Relaxed structures from a DFT study of these cases:
- interstitial Cl in Mo3Al (Pm-3n)
- a neutral Al vacancy in Mo3Al (Pm-3n)
- Cl trapped at a vacancy of Al in Mo3Al (Pm-3n)
- a neutral Mo vacancy in Mo3Al (Pm-3n)
- Cl trapped at a vacancy of Mo in Mo3Al (Pm-3n)
- Cl migration by the interstitial mechanism in Mo3Al (Pm-3n)

They can include metastable forms, forms that only their symmetry keeps from distorting, and reference structures, such as a clean host or a free molecule. Many lattices were held, and may come from another functional. Learned potentials proposed many of the starting structures, and made any amorphous part.

A perfect crystal (Mo3Al), loosely relaxed in r2SCAN+rVV10 with the lattice free:
{"group": "Pm-3n", "cell": {"a": 4.942}, "sites": [["Al", "2a", 0, 0, 0], ["Mo", "6d", 0, 0.25, 0.5]]}

A supercell (32 Al, 1 Cl and 96 Mo atoms), relaxed in r2SCAN:
129
Lattice="9.9002 0 9.9002 0 9.9002 9.9002 -9.9002 -9.9002 0" pbc="T T T"
Al -4.961 -4.96 0.011
Mo 1.227 -0.315 2.16
Al -7.321 -7.317 2.371
Mo -1.274 0.008 2.437
Mo -3.716 -4.956 2.483
Mo -6.189 -4.925 2.488
Al -2.468 -2.486 2.477
Mo -4.93 -7.431 3.729
Mo -4.951 -2.481 3.717
Mo -0.001 -2.501 3.706
Cl 1.238 1.22 3.727
Mo -0.308 2.779 3.716
Mo 2.511 -1.271 4.945
Mo -2.509 -1.243 4.946
Mo -7.44 -6.158 4.997
Mo -2.462 -6.183 4.957
Al -4.946 -4.964 4.958
Mo -7.419 -3.707 4.952
Mo -2.475 -3.715 4.952
Mo -2.499 1.247 4.953
Al -0.119 -0.116 5.066
Mo 2.79 1.242 5.275
Mo -4.889 -7.419 6.227
Mo -4.952 -2.48 6.186
Mo 0.005 -2.505 6.197
Mo 0.005 2.516 6.224
Al -2.453 -7.422 7.436
Mo -1.236 -4.95 7.432
Mo -6.179 -4.948 7.423
Mo -3.704 -4.942 7.436
Mo 1.233 -4.949 7.431
Al -7.424 -2.484 7.404
Al -2.472 -2.47 7.423
Al 2.474 -2.466 7.438
Mo -6.185 -0.004 7.412
Mo -3.717 0 7.427
Al -2.488 2.477 7.42
Mo -1.254 4.943 7.432
Mo 1.233 4.958 7.443
Mo -1.246 0.009 7.456
Mo 1.245 0 7.451
Mo 3.743 -0.011 7.495
Mo 6.206 -0.003 7.455
Al 2.483 2.515 7.527
Mo -0.005 7.396 8.645
Mo 0.001 -7.416 8.661
Mo -4.944 -2.483 8.655
Mo -0.001 -2.474 8.668
Mo 4.952 -2.488 8.681
Mo -4.958 2.47 8.667
Mo -0.016 2.468 8.674
Mo 4.973 2.474 8.69
Mo -7.421 -1.273 9.84
Mo -2.474 -6.177 9.903
Mo 2.461 -6.186 9.879
Al -0.008 -4.943 9.915
Mo -2.486 -3.702 9.895
Mo 2.469 -3.715 9.908
Mo 7.416 -1.252 9.912
Mo -2.484 -1.234 9.905
Mo 2.473 -1.247 9.922
Al -4.966 -0.005 9.898
Al 0.001 -0.001 9.913
Al 4.952 -0.007 9.931
Mo -7.433 1.224 9.884
Mo -2.482 1.236 9.904
Mo 2.474 1.225 9.925
Mo 7.41 1.236 9.892
Mo -2.481 3.704 9.903
Mo 2.473 3.708 9.928
Al -0.009 4.922 9.899
Al 4.947 4.949 9.902
Mo -2.489 6.173 9.9
Mo 2.471 6.163 9.88
Mo -0.047 -7.436 11.111
Mo -4.951 -2.471 11.129
Mo -0.007 -2.462 11.136
Mo 4.949 -2.48 11.149
Mo -4.928 2.464 11.139
Mo -0.007 2.467 11.147
Mo 4.925 2.476 11.146
Mo -0.012 7.36 11.109
Al 7.329 2.485 12.341
Mo -1.274 -4.891 12.372
Mo 1.222 -4.933 12.382
Al -2.485 -2.452 12.376
Al 2.467 -2.47 12.383
Mo -6.16 -0.041 12.391
Mo -3.711 0.001 12.372
Mo -1.236 0.004 12.377
Mo 1.234 -0.002 12.381
Mo 3.704 -0.004 12.385
Mo 6.176 -0.013 12.383
Al -2.471 2.47 12.385
Al 2.46 2.463 12.391
Mo -1.249 4.931 12.378
Mo 1.224 4.929 12.377
Mo 3.705 4.927 12.378
Mo 6.161 4.974 12.378
Al 2.511 7.332 12.367
Mo -0.005 -2.459 13.607
Mo -0.002 2.471 13.618
Mo 4.927 2.473 13.628
Mo 4.957 7.412 13.618
Mo 2.472 -1.235 14.85
Al 0.006 0.009 14.844
Al -0.001 4.939 14.849
Al -0.015 -4.86 14.895
Mo -2.458 -1.237 14.857
Al -4.861 -0.043 14.868
Al 4.938 0.002 14.852
Mo -2.46 1.245 14.859
Mo 2.47 1.235 14.854
Mo 2.465 3.705 14.858
Mo 7.361 3.743 14.863
Al 4.921 4.953 14.86
Mo 2.468 6.18 14.864
Mo 7.396 6.208 14.857
Mo -0.007 -2.456 16.089
Mo 0.002 2.476 16.088
Mo 4.931 2.474 16.099
Mo 4.94 7.42 16.106
Mo -1.239 -0.004 17.308
Mo 1.244 -0.005 17.31
Al 2.469 2.468 17.322
Mo 3.703 4.952 17.331
Mo 6.171 4.954 17.341
Al 7.42 7.422 17.333
Al -0.047 -0.014 19.708

A supercell (31 Al and 96 Mo atoms), relaxed in r2SCAN:
127
Lattice="9.9002 0 9.9002 0 9.9002 9.9002 -9.9002 -9.9002 0" pbc="T T T"
Al -4.95 -4.95 0
Mo -1.226 0 2.424
Mo 1.224 0 2.425
Al -7.429 -7.428 2.472
Mo -6.188 -4.952 2.475
Mo -3.713 -4.948 2.475
Al -2.473 -2.472 2.472
Mo -4.953 -7.425 3.713
Mo -4.948 -2.476 3.712
Mo 0 -2.481 3.705
Mo 0 2.482 3.706
Mo -7.426 -6.188 4.948
Al -4.951 -4.95 4.95
Mo -2.476 -3.712 4.947
Mo -2.475 -1.236 4.949
Mo 2.473 -1.236 4.949
Al 0 0 4.909
Mo -2.474 1.236 4.949
Mo 2.474 1.236 4.949
Mo -2.476 -6.188 4.953
Al 0 -4.95 4.95
Mo -7.425 -3.712 4.952
Al -4.95 0 4.95
Al 4.95 0 4.95
Al 0 4.95 4.95
Mo -4.949 -7.425 6.188
Mo -4.954 -2.475 6.188
Mo -0.001 -2.469 6.186
Mo 0 2.47 6.185
Al -2.472 -7.429 7.428
Mo -3.713 -4.953 7.425
Mo -1.237 -4.95 7.426
Mo 1.235 -4.952 7.427
Mo -6.188 -4.947 7.424
Al -7.429 -2.472 7.428
Al -2.477 -2.476 7.425
Al 2.475 -2.475 7.424
Mo -6.196 0 7.419
Mo -3.715 0 7.431
Mo -1.236 0 7.419
Mo 1.235 0 7.419
Mo 3.714 0 7.43
Mo 6.195 0 7.419
Al -2.476 2.476 7.425
Al 2.476 2.476 7.424
Mo -1.236 4.952 7.426
Mo 1.236 4.951 7.427
Mo 0 -7.476 8.675
Mo -4.952 -2.474 8.664
Mo 0 -2.481 8.664
Mo 4.951 -2.474 8.664
Mo -4.951 2.473 8.664
Mo 0 2.481 8.665
Mo 4.951 2.473 8.665
Mo 0 7.475 8.676
Mo -2.482 -6.194 9.9
Mo 2.481 -6.195 9.901
Al 0 -4.992 9.9
Mo -2.47 -3.715 9.9
Mo 2.47 -3.715 9.9
Mo -7.476 -1.225 9.9
Mo -2.482 -1.236 9.9
Mo 2.481 -1.235 9.9
Mo 7.475 -1.225 9.901
Al -4.992 0.001 9.901
Al 0 0 9.9
Al 4.991 0 9.9
Mo -7.476 1.225 9.9
Mo -2.481 1.236 9.9
Mo 2.481 1.236 9.9
Mo 7.475 1.226 9.9
Mo -2.47 3.715 9.9
Mo 2.469 3.715 9.9
Al -0.001 4.992 9.9
Al 4.95 4.95 9.9
Mo -2.482 6.195 9.9
Mo 2.481 6.195 9.9
Mo -0.001 -7.475 11.125
Mo -4.952 -2.473 11.136
Mo -0.001 -2.481 11.136
Mo 4.95 -2.473 11.137
Mo -4.952 2.475 11.136
Mo 0 2.482 11.136
Mo 4.951 2.475 11.136
Mo 0 7.476 11.126
Mo -1.236 -4.95 12.374
Mo 1.235 -4.951 12.374
Al -2.476 -2.476 12.376
Al 2.475 -2.476 12.376
Mo -6.195 0 12.382
Mo -3.715 0 12.371
Mo -1.236 0 12.381
Mo 1.235 0 12.382
Mo 3.714 0 12.37
Mo 6.195 0 12.381
Al -2.476 2.476 12.376
Al 2.476 2.476 12.376
Al 7.429 2.472 12.372
Mo 6.187 4.948 12.376
Mo -1.236 4.952 12.373
Mo 1.236 4.951 12.375
Mo 3.712 4.953 12.375
Al 2.471 7.429 12.372
Mo -0.001 -2.47 13.615
Mo 0 2.47 13.615
Mo 4.953 2.475 13.613
Mo 4.948 7.425 13.612
Mo 7.425 3.713 14.849
Mo 2.475 6.188 14.848
Mo -2.475 -1.236 14.852
Mo 2.473 -1.236 14.852
Al 0 0 14.892
Mo -2.474 1.236 14.851
Mo 2.474 1.236 14.851
Mo 2.475 3.713 14.853
Al 4.95 4.95 14.851
Mo 7.425 6.188 14.852
Mo -0.001 -2.481 16.096
Mo 0 2.481 16.095
Mo 4.947 2.476 16.088
Mo 4.952 7.426 16.088
Al 2.472 2.472 17.329
Mo 3.712 4.949 17.325
Mo 6.187 4.952 17.326
Al 7.428 7.429 17.329
Mo -1.225 0 17.376
Mo 1.225 0.001 17.376

A supercell (31 Al, 1 Cl and 96 Mo atoms), relaxed in r2SCAN:
128
Lattice="9.9002 0 9.9002 0 9.9002 9.9002 -9.9002 -9.9002 0" pbc="T T T"
Al -7.423 -7.424 2.472
Mo -3.715 -4.952 2.475
Mo -6.187 -4.944 2.472
Al -2.481 -2.482 2.48
Mo -1.259 0 2.502
Mo 1.26 -0.001 2.506
Mo -4.95 -7.42 3.711
Mo -4.952 -2.471 3.711
Mo 0 -2.496 3.738
Mo -0.001 2.484 3.704
Mo -7.425 -6.184 4.947
Al -4.951 -4.946 4.948
Mo -7.426 -3.71 4.947
Mo -2.48 -1.235 4.95
Mo 2.479 -1.235 4.95
Al -0.001 0.002 4.945
Mo -2.476 1.24 4.942
Mo 2.476 1.24 4.943
Al -4.947 -9.895 4.951
Mo -2.477 -6.185 4.951
Al 0 -4.955 4.955
Mo -2.476 -3.711 4.953
Mo -4.951 -7.419 6.185
Mo -4.953 -2.471 6.185
Mo 0 -2.472 6.199
Mo -0.001 2.477 6.182
Al -2.476 -7.415 7.423
Mo -6.189 -4.946 7.42
Mo -3.715 -4.943 7.424
Mo -1.239 -4.941 7.423
Mo 1.238 -4.943 7.423
Al -7.427 -2.472 7.424
Al -2.479 -2.468 7.426
Al 2.479 -2.469 7.426
Mo -6.193 0.004 7.414
Mo -3.716 0.006 7.422
Mo -1.237 0.004 7.418
Mo 1.237 0.004 7.421
Mo 3.716 0.007 7.421
Mo 6.191 0.003 7.415
Al -2.476 2.476 7.422
Al 2.475 2.477 7.422
Mo -1.237 4.951 7.42
Mo 1.237 4.951 7.421
Mo 0 7.38 8.632
Mo -0.001 -7.406 8.668
Mo -4.959 -2.471 8.661
Mo 0 -2.47 8.665
Mo 4.96 -2.471 8.661
Mo -4.952 2.478 8.661
Mo -0.001 2.479 8.66
Mo 4.952 2.479 8.661
Mo -2.487 -6.176 9.9
Mo 2.485 -6.176 9.9
Al -4.953 -4.946 9.897
Al 0 -4.942 9.897
Mo -2.48 -3.707 9.897
Mo 2.48 -3.707 9.897
Mo -7.419 -1.223 9.899
Mo -2.478 -1.233 9.9
Mo 2.475 -1.233 9.899
Mo 7.416 -1.223 9.897
Al -4.959 0.001 9.898
Al -0.001 0.01 9.892
Al 4.958 0.001 9.898
Mo -2.479 1.236 9.898
Mo 2.479 1.236 9.898
Mo -7.399 1.261 9.89
Mo 7.4 1.259 9.891
Mo -2.477 3.709 9.899
Mo 2.476 3.709 9.898
Al 0 4.937 9.894
Mo -2.481 6.185 9.9
Mo 2.481 6.185 9.9
Cl 0.01 9.53 10.144
Mo -0.001 -7.389 11.123
Mo -4.954 -2.473 11.136
Mo 0 -2.465 11.135
Mo 4.953 -2.473 11.136
Mo -4.948 2.48 11.136
Mo -0.001 2.476 11.137
Mo 4.947 2.48 11.136
Mo -0.001 7.329 11.184
Mo -1.238 -4.951 12.371
Mo 1.238 -4.951 12.373
Al -2.475 -2.475 12.374
Al 2.475 -2.474 12.373
Mo -6.178 0 12.385
Mo -3.709 0.003 12.374
Mo -1.236 0 12.37
Mo 1.235 0 12.371
Mo 3.708 0.003 12.374
Mo 6.178 -0.001 12.385
Al -2.475 2.472 12.376
Al 2.473 2.472 12.376
Al 7.422 2.476 12.371
Mo -1.24 4.943 12.381
Mo 1.239 4.942 12.382
Mo 3.713 4.949 12.374
Mo 6.187 4.954 12.372
Al 2.481 7.416 12.38
Mo 0 -2.475 13.607
Mo -0.001 2.475 13.617
Mo 4.949 2.478 13.61
Mo 4.952 7.428 13.613
Al -0.001 -4.952 14.843
Mo -2.478 -1.236 14.847
Mo 2.476 -1.235 14.848
Al -0.001 0.002 14.848
Mo 2.476 3.716 14.85
Mo 7.424 3.716 14.846
Al 4.95 4.953 14.848
Mo 7.425 6.19 14.847
Al 4.946 0.005 14.851
Mo -2.474 1.239 14.854
Mo 2.473 1.24 14.853
Mo 2.476 6.189 14.854
Mo 0 -2.484 16.076
Mo 0 2.487 16.09
Mo 4.949 2.48 16.086
Mo 4.952 7.429 16.085
Mo -1.233 0.017 17.3
Mo 1.231 0.016 17.3
Al 2.475 2.485 17.323
Mo 3.714 4.958 17.323
Mo 6.188 4.953 17.321
Al 7.428 7.428 17.323
Al 4.953 4.954 19.797

A supercell (32 Al and 95 Mo atoms), relaxed in r2SCAN:
127
Lattice="9.9002 0 9.9002 0 9.9002 9.9002 -9.9002 -9.9002 0" pbc="T T T"
Al -4.952 -4.95 0
Al 0.051 0.001 0.051
Al -7.478 -7.475 2.475
Mo -6.197 -4.964 2.475
Mo -3.716 -4.948 2.475
Al -2.477 -2.462 2.474
Mo -1.147 -0.002 2.477
Mo -4.975 -7.418 3.71
Mo -4.943 -2.469 3.712
Mo -0.032 -2.502 3.71
Mo -0.031 2.504 3.71
Mo -7.429 -6.188 4.941
Mo -2.477 -6.187 4.95
Al -0.001 -4.95 4.95
Mo -2.476 -3.712 4.947
Al -4.931 0 4.943
Al 0.051 0.002 4.903
Al -4.952 -4.949 4.951
Mo -7.426 -3.713 4.952
Mo -2.452 -1.234 4.958
Mo 2.506 -1.234 4.977
Mo -2.452 1.235 4.957
Mo 2.506 1.237 4.979
Al -0.001 4.952 4.951
Mo -4.951 -7.426 6.187
Mo -4.949 -2.473 6.188
Mo 0.001 -2.464 6.186
Mo 0.002 2.467 6.187
Al -2.475 -7.425 7.425
Mo -6.19 -4.95 7.425
Mo -3.714 -4.951 7.425
Mo -1.238 -4.951 7.425
Mo 1.237 -4.949 7.425
Al -7.426 -2.476 7.424
Al -2.474 -2.476 7.426
Al 2.474 -2.474 7.426
Mo -6.187 0.001 7.418
Mo -3.711 0 7.427
Mo -1.23 0.001 7.41
Mo 1.237 0.001 7.43
Mo 3.713 0.001 7.432
Mo 6.19 0 7.424
Al -2.475 2.476 7.426
Al 2.474 2.476 7.426
Mo -1.237 4.95 7.426
Mo 1.237 4.95 7.426
Mo 0.002 -7.434 8.663
Mo -4.95 -2.471 8.662
Mo 0 -2.475 8.661
Mo 4.951 -2.474 8.663
Mo -4.95 2.473 8.664
Mo -0.001 2.477 8.662
Mo 4.951 2.474 8.663
Mo 0.002 7.435 8.664
Mo -2.476 -6.188 9.903
Mo 2.471 -6.188 9.909
Al -0.001 -4.948 9.9
Mo -2.477 -3.712 9.902
Mo 2.475 -3.713 9.898
Mo -7.396 -1.235 9.871
Mo -2.485 -1.237 9.906
Mo 2.477 -1.235 9.903
Mo 7.448 -1.234 9.894
Al -4.952 0.001 9.913
Al -0.006 0 9.9
Al 4.97 -0.001 9.906
Mo -7.396 1.236 9.871
Mo -2.484 1.238 9.906
Mo 2.478 1.237 9.904
Mo 7.447 1.235 9.894
Mo -2.478 3.713 9.902
Mo 2.474 3.714 9.899
Al -0.001 4.949 9.9
Al 4.948 4.95 9.899
Mo -2.476 6.189 9.902
Mo 2.471 6.189 9.909
Mo -0.031 -7.395 11.14
Mo -4.975 -2.481 11.141
Mo -0.004 -2.471 11.139
Mo 4.956 -2.469 11.138
Mo -4.974 2.482 11.14
Mo -0.005 2.472 11.139
Mo 4.957 2.469 11.138
Mo -0.033 7.397 11.139
Mo -1.24 -4.943 12.374
Mo 1.236 -4.946 12.375
Al -2.495 -2.468 12.375
Al 2.479 -2.476 12.375
Mo -6.28 -0.001 12.378
Mo -3.775 0 12.375
Mo -1.248 0.001 12.376
Mo 1.236 -0.001 12.376
Mo 3.721 0 12.375
Mo 6.248 0.001 12.375
Al -2.497 2.469 12.376
Al 2.479 2.476 12.375
Al 7.425 2.463 12.374
Mo -1.24 4.944 12.374
Mo 1.237 4.945 12.375
Mo 6.184 4.949 12.376
Mo 3.704 4.965 12.374
Al 2.422 7.473 12.374
Mo -0.004 -2.472 13.611
Mo -0.004 2.472 13.611
Mo 4.958 2.47 13.613
Mo 4.926 7.418 13.61
Mo -2.484 -1.237 14.845
Mo 2.477 -1.236 14.848
Al -4.95 0.001 14.838
Mo -2.483 1.237 14.845
Mo 2.477 1.236 14.846
Mo 7.423 3.713 14.847
Mo 2.472 6.19 14.84
Mo 7.422 6.188 14.848
Al -0.006 0 14.852
Mo 2.473 3.715 14.851
Al 4.948 4.95 14.851
Mo 0 -2.476 16.089
Mo -0.002 2.477 16.088
Mo 4.951 2.474 16.088
Mo 4.95 7.429 16.088
Mo -1.23 0 17.34
Mo 1.237 0 17.322
Al 2.474 2.476 17.323
Mo 3.712 4.951 17.326
Mo 6.187 4.95 17.326
Al 7.426 7.424 17.325

A supercell (32 Al, 1 Cl and 95 Mo atoms), relaxed in r2SCAN:
128
Lattice="9.9002 0 9.9002 0 9.9002 9.9002 -9.9002 -9.9002 0" pbc="T T T"
Al -4.949 -4.949 0.005
Cl 1.253 -0.331 1.826
Al -7.467 -7.428 2.502
Mo -6.192 -4.955 2.476
Mo -3.711 -4.947 2.477
Al -2.456 -2.462 2.469
Mo -1.158 0.01 2.501
Mo -4.969 -7.42 3.714
Mo -4.931 -2.468 3.709
Mo -0.025 -2.535 3.749
Mo -0.033 2.53 3.708
Mo -2.477 -6.186 4.946
Al -4.952 -4.949 4.95
Mo -7.423 -3.713 4.945
Mo -2.473 -3.712 4.948
Mo -2.442 -1.238 4.946
Al -4.924 -0.002 4.945
Al 0.065 0.002 4.912
Mo -2.445 1.238 4.946
Mo -7.429 -6.185 4.953
Mo 2.521 -1.249 5.021
Mo 2.514 1.235 4.998
Mo -4.95 -7.425 6.188
Mo -4.945 -2.475 6.185
Mo 0.008 -2.472 6.203
Mo 0.004 2.47 6.188
Al -2.478 -7.418 7.416
Mo -6.189 -4.95 7.424
Mo -3.715 -4.947 7.421
Mo -1.241 -4.943 7.423
Mo 1.238 -4.949 7.428
Al -7.427 -2.487 7.403
Al -2.474 -2.471 7.425
Al 2.481 -2.477 7.448
Mo -6.188 -0.005 7.418
Mo -3.713 -0.001 7.429
Mo -1.23 0.002 7.404
Mo 1.241 0 7.433
Mo 3.715 0.001 7.436
Mo 6.183 0.002 7.423
Al -2.475 2.472 7.423
Al 2.475 2.474 7.433
Mo -1.236 4.948 7.427
Mo 1.237 4.944 7.424
Mo -0.008 -7.401 8.656
Mo -4.956 -2.476 8.659
Mo 0 -2.469 8.666
Mo 4.959 -2.476 8.668
Mo -4.958 2.472 8.665
Mo -0.002 2.477 8.661
Mo 4.95 2.474 8.662
Mo -0.004 7.414 8.653
Mo -7.397 -1.268 9.823
Mo -2.481 -6.177 9.898
Mo 2.463 -6.176 9.909
Al -0.004 -4.916 9.896
Mo -2.485 -3.707 9.901
Mo 2.478 -3.706 9.904
Mo -2.491 -1.233 9.903
Mo 2.474 -1.234 9.91
Mo 7.426 -1.229 9.887
Al -4.964 -0.003 9.914
Al -0.014 0.005 9.892
Al 4.952 -0.001 9.909
Mo -2.495 1.237 9.904
Mo 2.474 1.237 9.903
Mo 7.416 1.247 9.882
Mo -7.415 1.265 9.881
Mo -2.481 3.712 9.898
Mo 2.475 3.706 9.904
Al 0.001 4.941 9.902
Al 4.949 4.946 9.899
Mo -2.463 6.186 9.903
Mo 2.477 6.178 9.895
Mo -0.052 -7.324 11.133
Mo -4.965 -2.486 11.146
Mo -0.004 -2.461 11.141
Mo 4.963 -2.471 11.142
Mo -4.976 2.477 11.142
Mo -0.005 2.469 11.137
Mo 4.955 2.469 11.139
Mo 0.001 7.396 11.141
Mo -1.243 -4.933 12.374
Mo 1.233 -4.932 12.38
Al -2.485 -2.466 12.373
Al 2.485 -2.473 12.377
Mo -6.248 0.015 12.388
Mo -3.748 0.001 12.376
Mo -1.244 0.003 12.371
Mo 1.239 -0.002 12.368
Mo 3.722 0.001 12.379
Mo 6.234 -0.001 12.372
Al -2.494 2.472 12.371
Al 2.477 2.46 12.377
Al 7.423 2.464 12.371
Mo -1.239 4.943 12.372
Mo 1.236 4.923 12.385
Mo 3.715 4.926 12.379
Mo 6.188 4.948 12.377
Al 2.506 7.348 12.435
Mo 0 -2.473 13.61
Mo -0.004 2.476 13.607
Mo 4.961 2.466 13.614
Mo 4.951 7.406 13.621
Mo -2.481 -1.237 14.841
Mo 2.481 -1.235 14.845
Al -4.947 -0.003 14.84
Al 0.002 0.002 14.821
Mo -2.482 1.24 14.837
Mo 7.424 6.188 14.848
Al -0.001 -4.943 14.853
Mo 2.484 1.233 14.851
Mo 2.478 3.706 14.852
Mo 7.425 3.713 14.851
Al 0.001 4.938 14.858
Al 4.953 4.942 14.857
Mo 2.479 6.175 14.872
Mo -0.003 -2.47 16.082
Mo -0.003 2.472 16.083
Mo 4.949 2.471 16.09
Mo 4.958 7.424 16.096
Mo -1.25 0.003 17.266
Mo 1.237 0.001 17.292
Al 2.471 2.475 17.33
Mo 3.714 4.947 17.332
Mo 6.189 4.944 17.33
Al 7.425 7.423 17.321
Al -0.091 0.049 19.644
